Relaxed surfaces of PbTe5Ge4 (R3m)

Miller indices refer to the conventional cell with roughly a = 4.2 Å, c = 54.4 Å. A slab's termination, or an adsorbate's site, needn't be the most stable one. Unless it was free, the lattice is the bulk crystal's, which may come from another functional.

A (1 0 -1 10) slab (16 Ge, 4 Pb and 20 Te atoms), relaxed in r2SCAN+rVV10 with the first 20 atoms held:
40
Lattice="4.2405 0 0 0 21.9792 0 0 0 24.0312" pbc="T T F"
Te 2.12 12.285 10.26
Te 2.12 16.549 10.349
Te 2.12 20.823 10.431
Te 2.12 3.114 10.515
Ge 0 14.17 10.47
Ge 0 0.734 10.637
Te 2.12 7.353 10.62
Pb 0 9.539 10.628
Ge 0 18.438 10.556
Ge 0 5.004 10.721
Te 0 14.331 13.31
Te 0 18.594 13.399
Te 0 0.889 13.481
Ge 2.12 16.215 13.52
Te 0 5.16 13.565
Ge 2.12 20.483 13.606
Ge 2.12 2.779 13.687
Te 0 9.398 13.67
Pb 2.12 11.584 13.678
Ge 2.12 7.05 13.771
Te 0 10.06 7.455
Ge 2.12 11.877 7.531
Te 0 14.425 7.539
Pb 2.12 7.256 7.574
Ge 2.12 16.22 7.605
Te 0 0.986 7.735
Te 0 5.156 7.736
Te 0 18.722 7.654
Ge 2.12 20.526 7.696
Ge 2.12 2.792 7.777
Ge 0 0.579 16.249
Ge 0 18.354 16.177
Ge 0 4.838 16.337
Ge 0 9.159 16.443
Pb 0 13.855 16.425
Te 2.12 16.556 16.377
Te 2.12 20.751 16.441
Te 2.12 3.03 16.521
Te 2.12 7.339 16.602
Te 2.12 11.725 16.723

A (11-20) slab (20 Ge, 5 Pb and 25 Te atoms), relaxed in r2SCAN+rVV10:
50
Lattice="7.3447 0 0 2.4482 18.2548 0 0 0 22.9009" pbc="T T F"
Te 7.48 16.261 7.109
Te 2.54 2.296 7.173
Pb 9.765 18.079 7.201
Te 7.46 5.748 7.312
Te 4.992 9.248 7.334
Te 2.538 12.755 7.294
Ge 4.739 3.706 7.45
Ge 4.721 14.246 7.421
Ge 2.279 7.219 7.516
Ge 7.132 10.746 7.491
Ge 1.238 3.812 9.147
Ge 8.544 14.464 9.107
Te 6.266 2.08 9.214
Ge 6.1 7.348 9.237
Ge 3.629 10.911 9.238
Te 3.77 16.188 9.243
Pb 6.178 18.175 9.166
Te 3.773 5.615 9.344
Te 1.289 9.184 9.335
Te 6.18 12.729 9.312
Te 2.541 2.192 11.45
Ge 4.731 3.608 11.45
Te 7.432 5.697 11.45
Ge 2.225 7.18 11.45
Te 4.979 9.233 11.45
Ge 7.129 10.704 11.45
Te 2.52 12.786 11.45
Ge 4.709 14.201 11.45
Te 7.419 16.344 11.45
Pb 9.753 18.081 11.45
Te 3.773 5.615 13.557
Te 1.289 9.184 13.566
Te 6.18 12.729 13.589
Te 6.266 2.08 13.687
Ge 6.1 7.348 13.664
Ge 3.629 10.911 13.663
Te 3.77 16.188 13.658
Pb 6.178 18.175 13.735
Ge 1.238 3.812 13.754
Ge 8.544 14.464 13.794
Ge 2.279 7.219 15.385
Ge 7.132 10.746 15.41
Ge 4.739 3.706 15.451
Ge 4.721 14.246 15.48
Te 7.46 5.748 15.589
Te 4.992 9.248 15.567
Te 2.538 12.755 15.607
Te 2.54 2.296 15.728
Pb 9.765 18.079 15.7
Te 7.48 16.261 15.792

A (1 0 -1 10) slab (32 Ge, 8 Pb and 40 Te atoms), relaxed in r2SCAN+rVV10 with the first 20 atoms held:
80
Lattice="4.2405 0 0 0 43.9583 0 0 0 26.6203" pbc="T T F"
Te 0 14.331 13.31
Te 0 36.31 13.31
Te 0 18.594 13.399
Te 0 40.573 13.399
Te 0 0.889 13.481
Ge 2.12 16.215 13.52
Te 0 22.868 13.481
Ge 2.12 38.194 13.52
Te 0 5.16 13.565
Ge 2.12 20.483 13.606
Te 0 27.139 13.565
Ge 2.12 42.463 13.606
Ge 2.12 2.779 13.687
Te 0 9.398 13.67
Pb 2.12 11.584 13.678
Ge 2.12 24.758 13.687
Te 0 31.377 13.67
Pb 2.12 33.563 13.678
Ge 2.12 7.05 13.771
Ge 2.12 29.029 13.771
Te 0 14.345 7.242
Te 0 18.553 7.174
Te 0 31.958 7.242
Te 0 27.006 7.3
Te 0 36.299 7.283
Te 0 40.63 7.338
Te 0 0.981 7.404
Te 0 5.298 7.434
Te 0 22.79 7.355
Pb 2.12 29.195 7.447
Ge 2.12 12.559 7.534
Ge 2.12 33.778 7.495
Ge 2.12 38.127 7.536
Pb 2.12 7.424 7.617
Ge 2.12 20.408 7.595
Ge 2.12 24.65 7.596
Ge 2.12 42.462 7.606
Ge 2.12 2.809 7.671
Ge 2.12 16.615 7.666
Ge 0 22.589 10.133
Ge 0 26.844 10.062
Ge 0 36.04 10.051
Ge 0 40.318 10.081
Ge 0 0.664 10.16
Ge 0 4.986 10.25
Te 2.12 34.163 10.224
Te 2.12 12.326 10.28
Te 2.12 20.679 10.295
Te 2.12 24.94 10.32
Pb 0 31.413 10.335
Te 2.12 38.438 10.27
Te 2.12 42.745 10.335
Te 2.12 3.101 10.39
Te 2.12 16.53 10.369
Pb 0 9.533 10.55
Ge 0 14.235 10.504
Te 2.12 29.216 10.467
Te 2.12 7.342 10.622
Ge 0 18.446 10.632
Ge 0 40.353 16.117
Ge 0 0.617 16.191
Ge 0 22.382 16.201
Ge 0 4.91 16.285
Te 2.12 16.226 16.268
Te 2.12 20.546 16.307
Ge 0 26.775 16.272
Te 2.12 38.518 16.308
Te 2.12 3.029 16.439
Te 2.12 24.941 16.43
Ge 0 31.141 16.4
Pb 0 35.84 16.382
Te 2.12 42.722 16.375
Te 2.12 7.316 16.515
Ge 0 9.264 16.452
Te 2.12 29.298 16.537
Te 2.12 11.464 16.737
Te 2.12 33.694 16.7
Pb 0 13.801 16.906
Ge 0 17.293 17.883
Te 0 15.274 19.521

A (10-17) slab (32 Ge, 8 Pb and 40 Te atoms), relaxed in r2SCAN+rVV10 with the first 30 atoms held:
80
Lattice="8.4809 0 0 -2.1202 20.1659 0 0 0 27.7173" pbc="T T F"
Te 0 17.822 11.519
Te 4.24 17.822 11.519
Te 2.12 2.587 11.909
Te 6.361 2.587 11.909
Pb 2.12 19.982 11.857
Pb 6.361 19.982 11.857
Ge 0 4.418 12.402
Ge 4.24 4.418 12.402
Te 2.12 6.788 12.641
Te 6.361 6.788 12.641
Ge 0 8.624 13.132
Ge 4.24 8.624 13.132
Te 2.12 11 13.369
Te 6.361 11 13.369
Ge 0 12.837 13.859
Ge 4.24 12.837 13.859
Te 2.12 15.209 14.098
Te 6.361 15.209 14.098
Ge 0 17.046 14.588
Ge 4.24 17.046 14.588
Te 2.12 19.383 14.843
Te 6.361 19.383 14.843
Pb 2.12 1.376 15.182
Pb 6.361 1.376 15.182
Te 0 4.147 15.233
Te 4.24 4.147 15.233
Ge 2.12 5.979 15.726
Ge 6.361 5.979 15.726
Te 0 8.348 15.966
Te 4.24 8.348 15.966
Ge 0.004 10.147 7.526
Te 2.117 11.9 7.567
Te 6.359 11.904 7.566
Ge 0.003 13.677 8.047
Ge 4.269 13.957 8.145
Te 2.12 16.055 8.143
Te 6.36 16.051 8.144
Pb 0.008 18.227 8.526
Pb 4.241 18.211 8.511
Te 0.004 0.798 8.778
Te 4.234 0.794 8.775
Ge 2.12 2.598 9.156
Ge 6.361 2.59 9.157
Te -0.002 5.11 9.507
Te 4.241 5.112 9.507
Ge 2.122 6.865 9.865
Ge 6.36 6.869 9.865
Te 0 9.437 10.169
Te 4.24 9.356 10.217
Ge 2.21 11.206 10.409
Ge 6.272 11.203 10.411
Te 0.002 13.595 10.842
Te 4.243 13.615 10.838
Ge 2.081 15.488 11.027
Ge 6.404 15.487 11.039
Ge 2.15 10.236 16.463
Ge 6.335 10.233 16.465
Te 0.001 12.636 16.777
Te 4.241 12.616 16.759
Ge 2.114 14.487 17.199
Ge 6.37 14.489 17.202
Te -0.002 16.918 17.426
Te 4.242 16.938 17.432
Ge 2.055 18.799 17.565
Ge 6.422 18.798 17.567
Te 2.132 1.054 18.22
Te 6.354 1.085 18.215
Pb 0 3.238 18.241
Pb 4.249 3.268 18.247
Te 2.098 5.903 18.562
Te 6.381 5.895 18.564
Ge 4.237 7.7 18.662
Ge 0.007 7.832 18.71
Te 2.116 10.022 19.252
Te 6.357 10.028 19.254
Ge -0.002 11.76 19.414
Ge 4.247 12.213 19.525
Te 2.193 14.24 19.959
Te 6.291 14.245 19.959
Ge 4.24 15.986 20.135

A (10-14) slab (12 Ge, 3 Pb and 15 Te atoms), relaxed in r2SCAN+rVV10 with the first 10 atoms held:
30
Lattice="4.2405 0 0 0 18.9001 0 0 0 24.4286" pbc="T T F"
Te 2.12 6.529 10.757
Ge 2.12 15.334 10.93
Ge 0 8.25 11.563
Te 0 17.589 11.593
Te 2.12 10.548 12.214
Pb 2.12 0.755 12.306
Te 0 3.474 12.844
Ge 0 12.27 13.019
Ge 2.12 5.19 13.651
Te 2.12 14.563 13.672
Te 0 5.355 7.301
Ge 0 14.614 7.672
Te 2.12 16.407 7.906
Ge 2.12 7.013 8.025
Te 0 9.462 8.838
Pb 0 18.788 8.849
Te 2.12 2.271 9.095
Ge 2.12 11.113 9.438
Ge 0 4.086 9.731
Te 0 13.625 10.212
Te 0 7.471 14.33
Ge 0 16.35 14.578
Ge 2.12 9.65 14.907
Te 2.12 18.672 15.234
Pb 0 1.947 15.568
Te 0 11.478 15.657
Ge 2.12 13.816 16.396
Te 2.12 4.596 16.486
Ge 0 6.362 16.832
Te 0 15.504 17.164
